Relaxed crystal structures

MnCr2O8 (P-3), relaxed in r2SCAN+rVV10:
{"group": "P-3", "cell": {"a": 4.978, "c": 6.59}, "sites": [["Mn", "1a", 0, 0, 0], ["Cr", "2d", "1/3", "2/3", 0.2472], ["O", "2d", "1/3", "2/3", 0.4845], ["O", "6g", 0.0469, 0.3246, 0.1655]]}

MnCr2O8 (P-3), relaxed in HSE06+D3:
{"group": "P-3", "cell": {"a": 5.004, "c": 6.614}, "sites": [["Mn", "1a", 0, 0, 0], ["Cr", "2d", "1/3", "2/3", 0.2442], ["O", "2d", "1/3", "2/3", 0.4772], ["O", "6g", 0.0575, 0.3258, 0.1644]]}

Bi2MnTe4 (R-3m), relaxed in r2SCAN+rVV10:
{"group": "R-3m", "cell": {"a": 4.314, "c": 41.632}, "sites": [["Bi", "6c", 0, 0, 0.4218], ["Mn", "3a", 0, 0, 0], ["Te", "6c", 0, 0, 0.1301], ["Te", "6c", 0, 0, 0.2962]]}

VRe2O9 (Cmc21), relaxed in r2SCAN+rVV10:
{"group": "Cmc2_1", "cell": {"a": 5.66, "b": 14.406, "c": 8.735}, "sites": [["V", "4a", 0, 0.1154, 0], ["Re", "4a", 0, 0.2266, 0.4152], ["Re", "4a", 0, 0.4728, 0.0933], ["O", "4a", 0, 0.0629, 0.8432], ["O", "4a", 0, 0.1314, 0.5298], ["O", "4a", 0, 0.1903, 0.2275], ["O", "4a", 0, 0.3947, 0.2409], ["O", "4a", 0, 0.4151, 0.9229], ["O", "8b", 0.2498, 0.456, 0.6053], ["O", "8b", 0.2441, 0.2114, 0.959]]}

VRe2O9 (P4/ncc), relaxed in r2SCAN+rVV10:
{"group": "P4/ncc", "origin": 2, "cell": {"a": 8.772, "c": 8.132}, "sites": [["V", "4c", 0.25, 0.25, 0.4114], ["Re", "8f", 0.0811, 0.9189, 0.25], ["O", "4c", 0.25, 0.25, 0.608], ["O", "16g", 0.0954, 0.0909, 0.3634], ["O", "16g", 0.0889, 0.7669, 0.3776]]}
